Relaxed surfaces of Pd3B (Pnma)

Miller indices refer to the conventional cell with roughly a = 5.5 Å, b = 7.6 Å, c = 4.8 Å. A slab's termination, or an adsorbate's site, needn't be the most stable one. Unless it was free, the lattice is the bulk crystal's, which may come from another functional.

A (001) slab (8 B and 24 Pd atoms), relaxed in r2SCAN:
32
Lattice="5.4829 0 0 0 7.6291 0 0 0 23.3712" pbc="T T F"
Pd 0.229 1.907 7.717
Pd 1.706 4.314 7.703
Pd 1.706 7.13 7.703
B 3.159 5.722 7.758
Pd 4.496 4.325 8.339
Pd 4.496 7.119 8.339
Pd 2.962 1.907 8.512
B 0.574 5.722 8.871
B 4.819 1.907 9.539
Pd 2.516 5.722 9.998
Pd 0.966 0.56 10.143
Pd 0.966 3.254 10.143
Pd 3.714 0.547 10.837
Pd 3.714 3.267 10.837
Pd 5.281 5.722 10.862
B 2.122 1.907 11.399
B 3.361 5.722 11.972
Pd 0.202 1.907 12.509
Pd 1.768 4.362 12.535
Pd 1.768 7.082 12.535
Pd 4.517 4.375 13.228
Pd 4.517 7.069 13.228
Pd 2.967 1.907 13.373
B 0.663 5.722 13.832
B 4.909 1.907 14.5
Pd 2.521 5.722 14.859
Pd 0.987 0.51 15.032
Pd 0.987 3.304 15.032
B 2.324 1.907 15.613
Pd 3.777 0.499 15.668
Pd 3.777 3.315 15.668
Pd 5.254 5.722 15.654

A (001) slab with H added as an adsorbate (16 B, 1 H and 48 Pd atoms), relaxed in r2SCAN with the first 32 atoms held:
65
Lattice="5.4829 7.6291 0 -5.4829 7.6291 0 0 0 23.3712" pbc="T T F"
Pd 0.229 1.907 6.467
Pd 1.706 4.314 6.453
B -2.324 5.722 6.508
B 3.159 5.722 6.508
Pd -3.777 7.13 6.453
Pd 1.706 7.13 6.453
Pd 0.229 9.536 6.467
Pd 1.706 11.943 6.453
Pd -0.987 4.325 7.089
Pd -0.987 7.119 7.089
Pd 4.496 7.119 7.089
Pd -0.987 11.954 7.089
Pd -2.521 9.536 7.262
Pd 2.962 9.536 7.262
B 0.574 5.722 7.621
B 0.574 13.351 7.621
B -0.663 1.907 8.289
B -0.663 9.536 8.289
Pd -2.967 5.722 8.748
Pd 2.516 5.722 8.748
Pd 0.966 3.254 8.893
Pd -4.517 8.189 8.893
Pd 0.966 8.189 8.893
Pd 0.966 10.884 8.893
Pd -1.768 3.267 9.587
Pd -0.202 5.722 9.612
Pd -1.768 8.176 9.587
Pd 3.714 8.176 9.587
Pd -1.768 10.896 9.587
Pd -0.202 13.351 9.612
B -3.361 9.536 10.149
B 2.122 9.536 10.149
B -2.118 5.723 10.718
B 3.365 5.732 10.722
Pd 0.204 1.911 11.261
Pd 1.774 4.373 11.296
Pd -3.71 7.081 11.287
Pd 1.771 7.083 11.288
Pd 0.203 9.532 11.26
Pd 1.774 11.99 11.28
Pd -0.964 4.372 11.977
Pd -0.966 7.071 11.981
Pd 4.534 7.072 11.982
Pd -0.953 12.005 11.973
Pd -2.517 9.545 12.128
Pd 2.969 9.526 12.135
B 0.646 5.724 12.584
B 0.659 13.348 12.577
B -0.567 1.901 13.257
B -0.577 9.522 13.256
Pd -2.974 5.711 13.615
Pd 2.53 5.723 13.621
Pd 0.987 3.303 13.783
Pd -4.494 8.138 13.776
Pd 0.975 8.133 13.788
Pd 0.986 10.929 13.762
Pd -1.706 3.297 14.428
Pd -0.25 5.713 14.405
Pd -1.717 8.123 14.436
B -3.164 9.534 14.373
B 2.311 9.535 14.363
Pd -1.702 10.932 14.419
Pd 3.764 8.128 14.459
Pd -0.192 13.339 14.459
H 3.625 6.256 14.964

A (001) slab with H added as an adsorbate (16 B, 1 H and 48 Pd atoms), relaxed in r2SCAN with the first 32 atoms held:
65
Lattice="5.4829 7.6291 0 -5.4829 7.6291 0 0 0 23.3712" pbc="T T F"
Pd 0.229 1.907 6.467
Pd 1.706 4.314 6.453
B -2.324 5.722 6.508
B 3.159 5.722 6.508
Pd -3.777 7.13 6.453
Pd 1.706 7.13 6.453
Pd 0.229 9.536 6.467
Pd 1.706 11.943 6.453
Pd -0.987 4.325 7.089
Pd -0.987 7.119 7.089
Pd 4.496 7.119 7.089
Pd -0.987 11.954 7.089
Pd -2.521 9.536 7.262
Pd 2.962 9.536 7.262
B 0.574 5.722 7.621
B 0.574 13.351 7.621
B -0.663 1.907 8.289
B -0.663 9.536 8.289
Pd -2.967 5.722 8.748
Pd 2.516 5.722 8.748
Pd 0.966 3.254 8.893
Pd -4.517 8.189 8.893
Pd 0.966 8.189 8.893
Pd 0.966 10.884 8.893
Pd -1.768 3.267 9.587
Pd -0.202 5.722 9.612
Pd -1.768 8.176 9.587
Pd 3.714 8.176 9.587
Pd -1.768 10.896 9.587
Pd -0.202 13.351 9.612
B -3.361 9.536 10.149
B 2.122 9.536 10.149
B -2.117 5.722 10.716
B 3.365 5.722 10.723
Pd 0.204 1.911 11.263
Pd 1.772 4.367 11.288
Pd -3.707 7.083 11.282
Pd 1.772 7.077 11.288
Pd 0.204 9.533 11.263
Pd 1.776 11.99 11.282
Pd -0.966 4.372 11.978
Pd -0.966 7.072 11.978
Pd 4.538 7.069 11.977
Pd -0.945 12.004 11.977
Pd -2.513 9.549 12.131
Pd 2.97 9.523 12.131
B 0.64 5.722 12.577
B 0.661 13.351 12.575
B -0.572 1.899 13.265
B -0.572 9.545 13.265
Pd -2.975 5.722 13.617
Pd 2.539 5.722 13.603
Pd 0.98 3.307 13.781
Pd -4.486 8.142 13.77
Pd 0.98 8.137 13.781
Pd 0.997 10.931 13.77
Pd -1.708 3.303 14.434
Pd -0.247 5.722 14.4
Pd -1.708 8.14 14.434
Pd 3.776 8.118 14.432
B -3.159 9.546 14.363
B 2.323 9.527 14.363
Pd -1.706 10.955 14.432
Pd -0.173 13.351 14.472
H 3.604 5.722 15.003

A (001) slab with H added as an adsorbate (16 B, 1 H and 48 Pd atoms), relaxed in r2SCAN with the first 32 atoms held:
65
Lattice="5.4829 7.6291 0 -5.4829 7.6291 0 0 0 23.3712" pbc="T T F"
Pd 0.229 1.907 6.467
Pd 1.706 4.314 6.453
B -2.324 5.722 6.508
B 3.159 5.722 6.508
Pd -3.777 7.13 6.453
Pd 1.706 7.13 6.453
Pd 0.229 9.536 6.467
Pd 1.706 11.943 6.453
Pd -0.987 4.325 7.089
Pd -0.987 7.119 7.089
Pd 4.496 7.119 7.089
Pd -0.987 11.954 7.089
Pd -2.521 9.536 7.262
Pd 2.962 9.536 7.262
B 0.574 5.722 7.621
B 0.574 13.351 7.621
B -0.663 1.907 8.289
B -0.663 9.536 8.289
Pd -2.967 5.722 8.748
Pd 2.516 5.722 8.748
Pd 0.966 3.254 8.893
Pd -4.517 8.189 8.893
Pd 0.966 8.189 8.893
Pd 0.966 10.884 8.893
Pd -1.768 3.267 9.587
Pd -0.202 5.722 9.612
Pd -1.768 8.176 9.587
Pd 3.714 8.176 9.587
Pd -1.768 10.896 9.587
Pd -0.202 13.351 9.612
B -3.361 9.536 10.149
B 2.122 9.536 10.149
B -2.123 5.724 10.722
B 3.36 5.719 10.722
Pd 0.203 1.907 11.264
Pd 1.765 4.359 11.284
Pd -3.718 7.085 11.284
Pd 1.764 7.084 11.291
Pd 0.197 9.536 11.28
Pd 1.764 11.989 11.291
Pd -0.973 4.369 11.974
Pd -0.969 7.064 11.979
Pd 4.51 7.075 11.974
Pd -0.969 12.009 11.979
Pd -2.514 9.536 12.121
Pd 2.946 9.536 12.092
B 0.664 5.712 12.573
B 0.664 13.36 12.573
B -0.609 1.907 13.245
B -0.539 9.536 13.274
Pd -2.964 5.713 13.609
Pd 2.519 5.731 13.609
Pd 0.976 3.3 13.78
Pd -4.507 8.143 13.78
Pd 1.021 8.158 13.798
Pd 1.021 10.915 13.798
B -3.159 9.536 14.346
Pd -1.747 3.293 14.387
Pd -0.236 5.718 14.388
Pd -1.696 8.13 14.405
Pd 3.736 8.151 14.387
Pd -1.696 10.943 14.405
Pd -0.236 13.355 14.388
B 2.214 9.536 14.888
H 2.002 9.536 16.088

A (001) slab with S added as an adsorbate (16 B, 48 Pd and 1 S atoms), relaxed in r2SCAN with the first 32 atoms held:
65
Lattice="5.4829 7.6291 0 -5.4829 7.6291 0 0 0 23.3712" pbc="T T F"
Pd 0.229 1.907 6.467
Pd 1.706 4.314 6.453
B -2.324 5.722 6.508
B 3.159 5.722 6.508
Pd -3.777 7.13 6.453
Pd 1.706 7.13 6.453
Pd 0.229 9.536 6.467
Pd 1.706 11.943 6.453
Pd -0.987 4.325 7.089
Pd -0.987 7.119 7.089
Pd 4.496 7.119 7.089
Pd -0.987 11.954 7.089
Pd -2.521 9.536 7.262
Pd 2.962 9.536 7.262
B 0.574 5.722 7.621
B 0.574 13.351 7.621
B -0.663 1.907 8.289
B -0.663 9.536 8.289
Pd -2.967 5.722 8.748
Pd 2.516 5.722 8.748
Pd 0.966 3.254 8.893
Pd -4.517 8.189 8.893
Pd 0.966 8.189 8.893
Pd 0.966 10.884 8.893
Pd -1.768 3.267 9.587
Pd -0.202 5.722 9.612
Pd -1.768 8.176 9.587
Pd 3.714 8.176 9.587
Pd -1.768 10.896 9.587
Pd -0.202 13.351 9.612
B -3.361 9.536 10.149
B 2.122 9.536 10.149
B -2.112 5.727 10.738
B 3.358 5.727 10.715
Pd 0.212 1.913 11.267
Pd 1.771 4.359 11.279
Pd -3.715 7.081 11.257
Pd 1.77 7.091 11.282
Pd 0.212 9.535 11.267
Pd 1.769 11.999 11.255
Pd -0.947 4.377 12.007
Pd -0.945 7.071 12.009
Pd 4.516 7.084 11.96
Pd -0.969 11.994 11.959
Pd -2.495 9.51 12.144
Pd 2.987 9.57 12.144
B 0.608 13.351 12.538
B 0.665 5.721 12.561
B -0.578 1.973 13.283
B -0.578 9.481 13.283
Pd -3.003 5.725 13.539
Pd 2.575 5.726 13.576
Pd 1.002 3.298 13.784
Pd -4.519 8.153 13.762
Pd 1.002 8.157 13.786
Pd 0.965 10.931 13.76
B -3.141 9.513 14.33
B 2.341 9.57 14.331
Pd 3.785 8.164 14.42
Pd -1.697 10.917 14.42
Pd -0.25 13.356 14.384
Pd -1.741 3.385 14.533
Pd 0.058 5.728 14.54
Pd -1.743 8.068 14.534
S -1.98 5.73 15.615

A (001) slab with S added as an adsorbate (16 B, 48 Pd and 1 S atoms), relaxed in r2SCAN with the first 32 atoms held:
65
Lattice="5.4829 7.6291 0 -5.4829 7.6291 0 0 0 23.3712" pbc="T T F"
Pd 0.229 1.907 6.467
Pd 1.706 4.314 6.453
B -2.324 5.722 6.508
B 3.159 5.722 6.508
Pd -3.777 7.13 6.453
Pd 1.706 7.13 6.453
Pd 0.229 9.536 6.467
Pd 1.706 11.943 6.453
Pd -0.987 4.325 7.089
Pd -0.987 7.119 7.089
Pd 4.496 7.119 7.089
Pd -0.987 11.954 7.089
Pd -2.521 9.536 7.262
Pd 2.962 9.536 7.262
B 0.574 5.722 7.621
B 0.574 13.351 7.621
B -0.663 1.907 8.289
B -0.663 9.536 8.289
Pd -2.967 5.722 8.748
Pd 2.516 5.722 8.748
Pd 0.966 3.254 8.893
Pd -4.517 8.189 8.893
Pd 0.966 8.189 8.893
Pd 0.966 10.884 8.893
Pd -1.768 3.267 9.587
Pd -0.202 5.722 9.612
Pd -1.768 8.176 9.587
Pd 3.714 8.176 9.587
Pd -1.768 10.896 9.587
Pd -0.202 13.351 9.612
B -3.361 9.536 10.149
B 2.122 9.536 10.149
B -2.118 5.659 10.721
B 3.368 5.673 10.725
Pd 1.781 7.068 11.248
Pd 0.221 1.892 11.283
Pd 1.771 4.336 11.323
Pd -3.706 7.044 11.264
Pd 0.21 9.522 11.261
Pd 1.765 11.959 11.306
Pd -0.957 4.362 11.985
Pd 4.514 7.05 11.964
Pd -0.976 7.053 11.972
Pd -0.96 11.974 11.995
Pd -2.498 9.515 12.13
Pd 2.973 9.52 12.135
B 0.65 5.762 12.493
B 0.672 13.339 12.588
B -0.599 1.881 13.257
B -0.565 9.565 13.268
Pd -2.949 5.698 13.624
Pd 2.55 5.776 13.613
Pd -4.495 8.062 13.741
Pd 1 8.159 13.734
Pd 0.968 10.929 13.829
Pd 0.967 3.188 13.894
B -3.122 9.399 14.291
Pd -1.73 3.317 14.446
Pd -0.158 5.703 14.391
Pd -1.648 8.086 14.433
Pd 3.789 8.138 14.436
B 2.321 9.535 14.389
Pd -0.218 13.334 14.409
Pd -1.78 10.924 14.481
S 1.74 4.78 15.544
